Relaxed structures: In0.1875Al0.625Ga0.1875As0.375P0.625/GaAs0.8125P0.1875 on GaAs(001)

Each layer is strained to the substrate's lattice, and an alloy is one quasirandom cell.

Bulk In0.1875Al0.625Ga0.1875As0.375P0.625, strained in its (001) plane (10 Al, 6 As, 3 Ga, 3 In and 10 P atoms), relaxed in r2SCAN+rVV10:
32
Lattice="7.9917 0 0 0 7.9917 0 0 0 11.1379" pbc="T T T"
Ga 0.019 4.08 0.707
Al 3.976 4.076 0.707
Al 4.022 7.915 0.757
In 7.963 7.921 0.757
P 1.997 4.114 2.032
As 5.994 4.022 2.138
P 2.095 7.883 2.116
P 5.895 7.975 2.219
In 2.012 2.02 3.481
Al 5.981 1.966 3.54
Al 2.011 5.982 3.5
Al 5.98 6.03 3.546
P 0 6.005 4.823
P 3.994 5.99 4.849
P 7.914 1.981 4.928
P 4.079 1.987 4.957
Al 4.022 4.023 6.178
Ga 7.956 4.028 6.183
Al 3.977 7.948 6.229
Ga 0.015 7.951 6.227
As 2.006 4.104 7.527
P 1.998 7.875 7.548
As 5.975 4.022 7.637
As 5.992 7.964 7.66
In 2.023 1.962 8.975
Al 5.977 2.011 9.031
Al 2.011 6.023 9.039
Al 5.985 5.98 9.097
P 0.009 5.919 10.353
P 3.994 6.011 10.436
As 7.918 2.083 10.468
As 4.079 1.985 10.56

A superlattice of the two layers (15 Al, 27 As, 28 Ga, 5 In and 21 P atoms), relaxed in r2SCAN:
96
Lattice="7.9917 0 0 0 7.9917 0 0 0 33.4259" pbc="T T T"
Ga 0.02 4.017 0.708
Al 3.973 4.055 0.695
Al 4.011 7.93 0.733
In 7.972 7.977 0.744
P 2.001 4.101 2.028
As 5.988 3.989 2.124
P 2.098 7.884 2.109
P 5.891 0.001 2.19
In 2.021 2.015 3.483
Al 5.972 1.956 3.544
Al 2.008 5.978 3.484
Al 5.981 6.027 3.504
P 3.999 5.988 4.823
P 7.984 6.003 4.8
P 7.913 1.976 4.918
P 4.08 1.983 4.963
Al 4.023 4.027 6.167
Ga 7.951 4.026 6.167
Ga 0.011 7.945 6.213
Al 3.978 7.939 6.217
As 2.004 4.104 7.513
P 1.997 7.87 7.532
As 5.973 4.023 7.627
As 5.99 7.962 7.649
In 2.023 1.959 8.962
Al 5.976 2.01 9.02
Al 2.008 6.024 9.025
Al 5.984 5.981 9.085
P 0.007 5.925 10.339
P 3.991 6.014 10.42
As 4.079 1.983 10.55
As 7.916 2.084 10.459
Ga 0.019 4.089 11.829
Al 3.973 4.081 11.826
Al 4.023 7.912 11.889
In 7.958 7.922 11.89
P 1.998 4.121 13.151
P 2.097 7.88 13.246
As 5.989 4.035 13.254
P 5.89 7.966 13.362
In 2.01 2.027 14.595
Al 5.98 1.982 14.646
Al 2.016 5.981 14.631
Al 5.977 6.018 14.697
P 7.906 1.997 16.032
P 0.014 6 15.961
P 3.983 5.977 16
P 4.082 2.014 16.053
Ga 7.976 4.02 17.32
Ga 4.001 7.982 17.322
Ga 7.987 7.972 17.326
Ga 4.01 4.007 17.351
As 1.993 4.002 18.733
As 2.001 7.988 18.734
As 5.991 7.968 18.749
As 5.998 4.022 18.764
Ga 1.992 1.999 20.134
Ga 6 1.996 20.132
Ga 2.036 5.994 20.166
Ga 5.956 5.998 20.197
As 3.996 2 21.53
P 3.989 5.994 21.537
As 0.001 1.997 21.558
As 0.007 5.996 21.563
Ga 3.995 4.041 22.902
Ga 3.994 7.949 22.899
Ga 0.002 3.998 22.974
Ga 0.003 7.991 22.973
As 5.97 4.003 24.35
As 2.023 7.986 24.349
As 5.97 7.985 24.346
As 2.024 4.002 24.353
Ga 2.053 1.996 25.759
Ga 5.941 1.996 25.757
Ga 2.046 5.997 25.769
Ga 5.947 5.996 25.767
As 0.002 1.997 27.131
P 3.997 1.992 27.118
As 0 5.995 27.136
P 3.998 6 27.123
Ga 3.995 3.993 28.423
Ga 3.999 0.003 28.453
Ga 0.004 4 28.547
Ga 0 7.988 28.549
As 5.966 0.002 29.921
As 2.048 4.002 29.896
As 5.947 3.993 29.885
As 2.029 7.987 29.915
Ga 2.041 2.006 31.306
Ga 5.956 2.016 31.32
Ga 2.08 5.987 31.334
Ga 5.918 5.976 31.312
As 7.982 5.912 32.623
As 0.01 2.084 32.66
P 4.013 6 32.744
As 3.99 1.989 32.787
